Relaxed structures from a DFT study of randomly placed Si vacancies in RhSi (Pnma); 6.0 per 100 lattice sites, or 12% of the Si sites

They can include metastable forms, forms that only their symmetry keeps from distorting, and reference structures, such as a clean host or a free molecule. Many lattices were held, and may come from another functional. Learned potentials proposed many of the starting structures, and made any amorphous part.

A periodic cell (100 Rh and 88 Si atoms), relaxed in PBEsol with the lattice free:
188
Lattice="-5.614 11.6827 0.0725 -11.2153 -5.8738 -6.4259 -5.5892 -2.8331 12.722" pbc="T T T"
Si -15.032 2.36 -6.122
Rh -11.126 -5.2 -5.163
Rh -11.202 -2.349 -5.095
Rh -13.965 -2.243 -4.503
Rh -13.961 0.788 -4.523
Rh -14.008 3.69 -4.43
Rh -13.97 6.517 -4.341
Si -12.23 -0.938 -3.526
Si -12.228 2.245 -3.525
Si -12.19 4.98 -3.465
Si -12.276 8.01 -3.421
Si -10.284 -4.933 -3.003
Si -10.196 0.722 -2.857
Si -15.773 0.797 -2.919
Si -15.83 3.846 -2.923
Si -10.142 6.581 -2.835
Rh -14.067 -0.704 -1.956
Rh -8.502 8.132 -1.971
Rh -8.492 -3.655 -1.888
Rh -14.074 -3.612 -1.923
Rh -8.461 -0.705 -1.89
Rh -14.076 2.238 -1.92
Rh -8.484 2.173 -1.88
Rh -8.426 5.217 -1.861
Rh -14.056 5.171 -1.847
Rh -11.272 -3.586 -1.379
Rh -11.196 8.145 -1.356
Rh -11.28 -0.734 -1.31
Rh -5.628 2.207 -1.293
Rh -16.848 2.282 -1.321
Rh -11.295 2.256 -1.332
Rh -16.81 5.21 -1.261
Rh -11.248 5.152 -1.254
Rh -5.619 5.169 -1.264
Rh -5.644 -0.737 -1.212
Si -12.919 -5.055 -0.423
Si -7.352 -2.194 -0.361
Si -12.923 0.748 -0.37
Si -7.331 0.745 -0.369
Si -7.371 3.686 -0.36
Si -7.369 6.742 -0.389
Si -12.964 -2.151 -0.35
Si -1.765 0.694 -0.307
Si -18.55 3.72 -0.346
Si -12.975 3.697 -0.336
Si -12.873 6.658 -0.35
Si -7.49 9.401 -0.202
Si -15.085 -3.622 0.273
Si -9.548 -3.56 0.263
Si -15.058 -0.698 0.298
Si -9.469 -0.716 0.272
Si -15.063 2.214 0.313
Si -9.503 2.235 0.29
Si -9.436 5.236 0.328
Si -3.836 -0.674 0.395
Si -3.83 5.062 0.4
Si -15.076 5.171 0.353
Rh -11.2 -5.064 1.277
Rh -16.811 -2.156 1.271
Rh -11.181 -2.11 1.267
Rh -5.58 -2.124 1.292
Rh -11.152 0.73 1.261
Rh -16.788 0.756 1.267
Rh -5.563 0.787 1.307
Rh -16.798 3.658 1.303
Rh -11.2 3.681 1.276
Rh -5.614 3.748 1.307
Rh -11.162 6.614 1.321
Rh -5.537 6.682 1.286
Rh -5.546 9.569 1.32
Rh -13.976 -5.09 1.829
Rh -14.011 -2.205 1.837
Rh -13.978 0.779 1.845
Rh -2.7 0.848 1.83
Rh -8.403 -2.155 1.884
Rh -8.391 0.759 1.874
Rh -19.591 3.639 1.914
Rh -13.995 3.681 1.911
Rh -8.417 3.689 1.889
Rh -14.012 6.648 1.914
Rh -8.332 6.689 1.88
Rh -8.371 9.544 1.971
Si -12.277 -3.52 2.84
Si -6.657 -0.679 2.816
Si -12.257 2.119 2.837
Si -6.663 2.246 2.836
Si -12.264 5.162 2.832
Si -6.684 5.209 2.813
Si -17.875 -0.69 2.872
Si -17.904 2.181 2.902
Si -17.888 5.107 2.903
Si -12.266 8.078 2.891
Si -6.649 8.192 2.874
Si -4.486 0.813 3.443
Si -15.721 -5.145 3.493
Si -10.163 -5.071 3.493
Si -15.738 -2.157 3.525
Si -10.228 -2.074 3.484
Si -4.529 -2.132 3.46
Si -10.224 0.638 3.47
Si -15.73 0.755 3.522
Si -10.181 3.659 3.505
Si -4.562 3.697 3.483
Si -10.126 6.655 3.495
Si -15.78 3.645 3.562
Rh -14.071 -6.635 4.426
Rh -14.041 -3.637 4.467
Rh -8.435 -3.623 4.465
Rh -14.003 -0.698 4.508
Rh -8.405 -0.709 4.487
Rh -2.821 -0.636 4.455
Rh -19.702 2.043 4.469
Rh -14.012 2.204 4.486
Rh -8.452 2.201 4.467
Rh -14.022 5.124 4.483
Rh -8.427 5.153 4.481
Rh -8.428 8.107 4.502
Rh -16.832 -6.617 5.006
Rh -16.849 -0.729 5.038
Rh -16.896 2.182 5.035
Rh -16.858 -3.676 5.068
Rh -11.242 -3.592 5.07
Rh -5.62 -0.687 5.062
Rh -11.226 2.159 5.077
Rh -5.653 2.222 5.083
Rh -16.851 5.149 5.073
Rh -11.215 5.141 5.068
Rh -5.632 5.181 5.081
Rh -11.234 8.084 5.122
Rh -11.163 -0.712 5.199
Si -12.982 -5.21 6.007
Si -18.594 -2.066 5.977
Si -7.353 3.684 6.045
Si -12.955 -2.169 6.06
Si -7.34 -2.183 6.066
Si -12.948 0.73 6.091
Si -7.354 0.756 6.059
Si -12.933 3.68 6.071
Si -12.943 6.566 6.112
Si -7.35 6.636 6.077
Si -15.035 -6.653 6.646
Si -20.528 2.298 6.636
Si -15.113 -3.682 6.724
Si -9.458 -3.704 6.723
Si -15.065 -0.684 6.691
Si -3.837 -0.701 6.673
Si -15.096 2.246 6.731
Si -9.462 2.241 6.713
Si -15.091 5.134 6.712
Si -9.447 5.176 6.715
Si -9.429 -0.743 6.777
Si -9.483 8.026 6.759
Rh -16.807 0.786 7.521
Rh -11.227 -5.142 7.567
Rh -16.788 -2.137 7.625
Rh -11.125 3.712 7.644
Rh -11.168 -2.242 7.712
Rh -5.553 -2.246 7.69
Rh -5.564 0.746 7.681
Rh -11.158 0.786 7.718
Rh -16.781 3.684 7.717
Rh -11.187 6.532 7.682
Rh -13.994 -5.15 8.199
Rh -8.342 -2.264 8.294
Rh -13.976 -2.192 8.285
Rh -13.977 0.771 8.258
Rh -8.353 0.786 8.286
Rh -13.943 3.698 8.268
Rh -8.361 3.707 8.298
Rh -13.952 6.525 8.289
Rh -8.361 6.602 8.295
Si -6.628 -0.772 9.229
Si -12.248 2.337 9.247
Si -12.216 -3.762 9.284
Si -12.261 -0.703 9.263
Si -6.633 2.226 9.276
Si -12.198 7.766 9.405
Si -10.14 -2.192 9.922
Si -10.127 0.815 9.919
Si -10.195 3.929 9.872
Si -10.118 9.344 9.994
Rh -8.378 -0.695 10.792
Rh -8.455 -3.597 10.865
Rh -8.422 2.226 10.895
Rh -8.473 5.221 10.861
Rh -11.215 5.306 11.475
Rh -11.293 8.049 11.583
Si -7.385 0.641 12.493

A periodic cell (100 Rh and 88 Si atoms), relaxed in PBEsol with the lattice free:
188
Lattice="11.245 0.0075 6.3854 5.5935 -0.0188 -12.7205 -0.0022 14.6003 0.0215" pbc="T T T"
Rh 5.634 0.699 -11.455
Rh 5.634 9.502 -11.477
Rh 5.609 3.623 -11.436
Rh 5.579 6.596 -11.435
Rh 5.621 12.43 -11.446
Rh 8.423 9.486 -10.852
Rh 8.501 0.73 -10.798
Rh 8.48 3.678 -10.839
Rh 8.494 6.526 -10.797
Rh 8.528 12.455 -10.833
Si 4.537 2.158 -9.936
Si 10.193 2.239 -9.89
Si 4.517 5.103 -9.907
Si 4.495 8.04 -9.897
Si 10.22 8.012 -9.852
Si 10.199 10.893 -9.882
Si 4.508 10.987 -9.93
Si 4.515 13.826 -9.891
Si 10.25 13.883 -9.912
Si 10.278 5.122 -9.809
Si 6.662 0.694 -9.267
Si 6.651 3.664 -9.278
Si 6.634 6.55 -9.27
Si 6.634 9.487 -9.259
Si 6.675 12.428 -9.318
Rh 8.367 2.186 -8.253
Rh 8.351 5.109 -8.275
Rh 8.356 8.027 -8.274
Rh 8.369 10.938 -8.277
Rh 8.399 13.859 -8.267
Rh 5.579 2.18 -7.686
Rh 5.58 8.034 -7.657
Rh 11.141 8.032 -7.685
Rh 5.591 10.953 -7.683
Rh 11.151 10.957 -7.661
Rh 5.579 13.831 -7.659
Rh 11.151 2.178 -7.64
Rh 5.557 5.101 -7.645
Rh 11.117 5.084 -7.609
Rh 11.185 13.865 -7.638
Si 15.1 0.6 -6.703
Si 3.87 0.708 -6.677
Si 9.49 0.721 -6.675
Si 3.853 3.622 -6.686
Si 9.473 3.653 -6.699
Si 15.066 3.66 -6.713
Si 3.84 6.577 -6.693
Si 9.517 6.578 -6.722
Si 15.037 6.552 -6.733
Si 3.841 9.482 -6.681
Si 9.493 9.467 -6.728
Si 15.069 9.571 -6.68
Si 3.857 12.382 -6.67
Si 9.484 12.386 -6.688
Si 13.013 13.745 -6.056
Si 7.343 2.151 -6.031
Si 12.953 2.174 -6.043
Si 7.355 5.089 -6.034
Si 12.904 5.118 -6.014
Si 7.361 8.021 -6.042
Si 12.923 8.077 -6.031
Si 7.348 10.958 -6.047
Si 12.968 10.985 -6.043
Si 7.353 13.876 -6.029
Rh 5.601 0.705 -5.096
Rh 5.637 6.543 -5.064
Rh 5.618 9.504 -5.071
Rh 11.192 9.526 -5.122
Rh 11.266 0.66 -5.045
Rh 5.638 3.574 -5.043
Rh 11.217 3.602 -5.037
Rh 11.229 6.643 -5.022
Rh 11.2 12.377 -4.998
Rh 5.633 12.451 -5.038
Rh 2.837 0.71 -4.472
Rh 8.445 0.704 -4.481
Rh 14.046 0.677 -4.471
Rh 14.018 3.647 -4.452
Rh 2.836 6.573 -4.467
Rh 8.46 6.564 -4.465
Rh 8.405 9.488 -4.472
Rh 14.047 9.517 -4.47
Rh 2.859 3.574 -4.443
Rh 8.434 3.635 -4.446
Rh 13.999 6.59 -4.438
Rh 2.827 9.488 -4.427
Rh 2.842 12.414 -4.433
Rh 8.432 12.397 -4.449
Rh 13.957 12.384 -4.352
Si 4.579 5.062 -3.49
Si 10.184 5.116 -3.468
Si 4.566 8.012 -3.485
Si 4.573 10.979 -3.473
Si 4.603 2.059 -3.388
Si 10.108 2.137 -3.442
Si 10.197 8.167 -3.412
Si 10.185 10.836 -3.405
Si 10.106 13.84 -3.41
Si 4.562 13.942 -3.385
Si 12.276 0.687 -2.841
Si 6.698 3.504 -2.797
Si 12.262 3.641 -2.818
Si 6.716 6.557 -2.823
Si 12.25 6.7 -2.768
Si 6.639 9.5 -2.826
Si 12.245 12.259 -2.75
Si 6.703 12.507 -2.79
Rh 14.019 2.164 -1.885
Rh 2.855 5.074 -1.911
Rh 13.991 5.106 -1.866
Rh 2.785 7.984 -1.872
Rh 8.345 8.062 -1.864
Rh 8.333 10.922 -1.887
Rh 2.79 11.007 -1.87
Rh 2.765 2.206 -1.816
Rh 8.404 2.169 -1.782
Rh 8.413 5.082 -1.834
Rh 14.008 8.021 -1.831
Rh 14.019 10.957 -1.812
Rh 8.411 13.819 -1.763
Rh 2.79 13.899 -1.816
Rh 14.006 13.861 -1.836
Rh 11.215 2.16 -1.267
Rh 5.639 5.075 -1.284
Rh 5.57 8.001 -1.274
Rh 5.576 10.997 -1.257
Rh 11.213 13.835 -1.254
Rh 5.639 13.974 -1.288
Rh 5.579 2.146 -1.235
Rh 11.195 5.1 -1.236
Rh 11.145 8.104 -1.244
Rh 11.135 10.862 -1.234
Si 3.866 0.694 -0.255
Si 3.921 3.638 -0.279
Si 3.862 6.459 -0.256
Si 9.494 6.673 -0.296
Si 3.84 9.501 -0.329
Si 9.491 12.318 -0.302
Si 3.942 12.543 -0.304
Si 9.389 0.679 -0.241
Si 9.469 3.561 -0.243
Si 1.765 11.078 0.34
Si 12.988 2.143 0.362
Si 1.753 2.179 0.366
Si 7.404 5.047 0.398
Si 12.99 5.083 0.384
Si 1.767 7.926 0.352
Si 12.93 8.07 0.355
Si 7.435 8.152 0.365
Si 7.448 10.89 0.353
Si 12.946 10.923 0.357
Si 12.99 13.881 0.385
Rh 5.602 9.466 1.242
Rh 11.243 0.708 1.255
Rh 5.756 0.783 1.323
Rh 11.299 3.599 1.344
Rh 5.681 3.735 1.347
Rh 5.695 6.608 1.292
Rh 11.276 6.552 1.341
Rh 5.745 12.347 1.305
Rh 11.295 12.42 1.324
Rh 11.224 9.505 1.39
Rh 8.523 0.746 1.936
Rh 8.509 3.598 1.911
Rh 8.477 6.591 1.9
Rh 8.533 12.397 1.922
Rh 8.401 9.502 2.093
Si 10.228 2.078 2.939
Si 10.098 5.06 2.924
Si 10.118 8.042 2.923
Si 10.146 10.985 2.939
Si 10.196 13.928 2.929
Si 6.721 0.813 3.492
Si 6.702 12.362 3.484
Si 12.32 3.569 3.578
Si 12.313 6.534 3.553
Si 12.29 9.522 3.578
Si 12.306 12.517 3.573
Rh 8.391 2.157 4.52
Rh 8.265 5.111 4.538
Rh 8.374 11.021 4.54
Rh 8.357 13.849 4.465
Rh 8.334 8.089 4.57
Rh 11.274 14.032 4.982
Rh 11.21 5.102 5.057
Rh 11.22 8.018 5.118
Rh 11.226 10.985 5.092
Rh 11.186 2.202 5.161

A periodic cell (100 Rh and 88 Si atoms), relaxed in PBEsol with the lattice free:
188
Lattice="5.596 -8.6931 -6.3569 -11.249 -8.7469 0.0272 -5.6036 5.8441 -12.7892" pbc="T T T"
Rh -5.63 -5.024 -17.887
Rh -11.246 -10.95 -17.781
Rh -5.646 -7.944 -17.812
Rh -2.824 -5.022 -17.301
Rh -2.769 -2.133 -17.259
Rh -8.441 -10.88 -17.226
Rh -8.448 -7.962 -17.223
Si -6.696 -9.521 -16.284
Si -12.298 -9.443 -16.251
Si -6.731 -6.492 -16.314
Si -1.074 -3.757 -16.258
Si -6.715 -3.555 -16.305
Si -4.596 -8.045 -15.655
Si -4.574 -5.074 -15.653
Si -4.556 -2.165 -15.652
Si -10.193 -11.008 -15.58
Si -10.216 -7.999 -15.586
Si -10.191 -5.012 -15.632
Rh -8.487 -9.509 -14.654
Rh -2.859 -6.574 -14.662
Rh -2.849 -3.674 -14.655
Rh -8.384 -0.669 -14.707
Rh -14.091 -6.525 -14.64
Rh -8.484 -6.507 -14.65
Rh -8.451 -3.545 -14.636
Rh -2.827 -0.706 -14.647
Rh -8.521 -12.46 -14.545
Rh -5.684 -6.518 -14.1
Rh -5.62 -0.704 -14.086
Rh -5.662 2.232 -14.096
Rh -11.279 -9.496 -14.015
Rh -5.689 -9.508 -14.041
Rh -0.043 -6.625 -13.996
Rh -11.281 -6.511 -14.043
Rh -0.056 -3.713 -14.033
Rh -11.243 -3.552 -14.028
Rh -5.663 -3.586 -14.04
Si -7.395 -10.988 -13.055
Si -7.423 -8.01 -13.114
Si -1.7 -5.188 -13.072
Si -12.978 -5.029 -13.059
Si -7.387 -5.048 -13.071
Si -1.765 -2.205 -13.063
Si -7.394 0.735 -13.056
Si -7.383 3.657 -13.119
Si -12.999 -7.986 -13.043
Si -1.778 -7.965 -13.009
Si -12.966 -2.179 -13.028
Si -7.418 -2.023 -12.999
Si -3.917 -6.542 -12.486
Si -9.5 -9.49 -12.403
Si -3.917 -9.424 -12.391
Si -9.517 -6.486 -12.415
Si -15.127 -3.664 -12.426
Si -3.877 -3.629 -12.391
Si -9.454 -3.48 -12.385
Si -3.89 -0.67 -12.39
Si -9.492 2.088 -12.429
Si -3.881 2.195 -12.445
Si -9.501 -12.531 -12.338
Rh -5.694 -7.981 -11.547
Rh -11.17 -5.044 -11.46
Rh -5.613 0.788 -11.511
Rh -5.585 3.615 -11.53
Rh -5.614 -10.854 -11.381
Rh -11.215 -7.99 -11.428
Rh 0.029 -7.834 -11.409
Rh 0.08 -5.183 -11.443
Rh -5.601 -5.113 -11.443
Rh -11.194 -2.227 -11.445
Rh 0.029 -2.179 -11.43
Rh -5.569 -2.119 -11.424
Rh -8.442 -7.974 -10.876
Rh -2.852 -7.937 -10.9
Rh -14.031 -5.123 -10.875
Rh -8.372 -5.054 -10.851
Rh -2.789 -5.114 -10.897
Rh -8.416 0.641 -10.907
Rh -2.756 0.769 -10.886
Rh -8.327 -13.907 -10.815
Rh -8.401 -10.925 -10.828
Rh -2.805 -10.883 -10.825
Rh -2.775 -2.161 -10.815
Rh -8.322 -2.135 -10.786
Si -6.689 -12.46 -9.885
Si -1.097 -9.244 -9.906
Si -12.314 -6.417 -9.868
Si -1.036 -3.769 -9.916
Si -6.643 -3.602 -9.864
Si -6.673 -9.332 -9.812
Si -6.632 -6.628 -9.842
Si -1.095 -0.693 -9.841
Si -6.592 -0.459 -9.796
Si 1.015 -7.86 -9.255
Si 1.07 -5.148 -9.265
Si -10.194 -5.049 -9.257
Si -10.211 -2.287 -9.279
Si -4.625 3.358 -9.322
Si -4.615 -13.845 -9.216
Si -10.183 -10.878 -9.165
Si -4.585 -10.783 -9.155
Si -10.202 -8.006 -9.232
Si -4.496 -5.254 -9.177
Si -4.574 -2.099 -9.183
Rh -2.78 -6.687 -8.368
Rh -8.465 -9.388 -8.282
Rh -2.869 -9.38 -8.314
Rh -8.48 -6.564 -8.324
Rh -2.83 -3.697 -8.279
Rh -8.476 -0.734 -8.28
Rh -2.805 2.183 -8.311
Rh -8.48 -12.334 -8.247
Rh -2.879 -12.319 -8.245
Rh 2.819 -6.5 -8.228
Rh -8.425 -3.684 -8.22
Rh -2.89 -0.706 -8.21
Rh -0.061 -9.385 -7.701
Rh -5.679 -9.342 -7.672
Rh -5.655 -6.646 -7.703
Rh -5.626 -3.678 -7.657
Rh -0.046 -3.633 -7.667
Rh -5.61 -15.24 -7.554
Rh -5.68 -12.33 -7.62
Rh -11.312 -9.41 -7.648
Rh -11.237 -6.558 -7.641
Rh -0.011 -6.491 -7.646
Rh -11.213 -3.682 -7.602
Rh -5.693 -0.707 -7.583
Si -7.381 -13.768 -6.662
Si -1.784 -13.767 -6.657
Si -1.867 -10.651 -6.665
Si -3.83 -7.957 -6.694
Si 3.867 -7.943 -6.677
Si -7.307 -5.26 -6.696
Si -1.86 -5.313 -6.704
Si -7.359 -2.202 -6.685
Si -1.775 -2.162 -6.723
Si -7.398 -10.669 -6.65
Si -12.978 -5.219 -6.639
Si -1.793 0.834 -6.649
Si 1.702 -9.441 -6.06
Si -9.362 -6.807 -6.121
Si 1.729 -6.509 -6.076
Si 1.745 -3.485 -6.058
Si -3.91 -15.287 -5.96
Si -3.876 -12.241 -6.019
Si -9.49 -3.703 -6.006
Si -3.855 -3.69 -6.048
Si -3.903 -0.525 -6.003
Rh 0.035 -7.978 -5.058
Rh -11.208 -7.918 -5.075
Rh -11.12 -5.177 -5.066
Rh 0.019 -5.072 -5.103
Rh -5.592 -2.155 -5.059
Rh -0.006 -2.171 -5.075
Rh -5.622 -13.786 -5.018
Rh -5.606 -10.894 -5.043
Rh -5.564 -7.994 -5.039
Rh -5.569 -5.086 -5.043
Rh -2.797 -7.982 -4.543
Rh -8.374 -5.166 -4.474
Rh -2.758 -5.09 -4.481
Rh 2.822 -5.055 -4.482
Rh -2.815 -2.129 -4.508
Rh -2.745 0.853 -4.474
Rh -8.416 -10.85 -4.445
Rh -2.794 -10.849 -4.424
Rh -8.444 -8.045 -4.39
Si -1.104 -3.6 -3.554
Si -1.078 -0.583 -3.594
Si -6.73 -12.297 -3.497
Si -6.688 -9.413 -3.504
Si -6.694 -6.603 -3.506
Si -1.1 -6.547 -3.548
Si -6.681 -3.644 -3.521
Si -4.504 -7.961 -2.917
Si -10.254 -7.928 -2.901
Si -4.558 -5.123 -2.858
Si 1.036 -5.072 -2.874
Si -4.591 -2.148 -2.855
Si 1.023 -2.121 -2.899
Rh -8.486 -9.452 -1.867
Rh -2.86 -3.634 -1.907
Rh -2.838 -0.691 -1.929
Rh -8.453 -6.558 -1.828
Rh -5.653 -6.576 -1.309
Rh -5.673 -3.641 -1.274
Rh -0.042 -0.665 -1.312
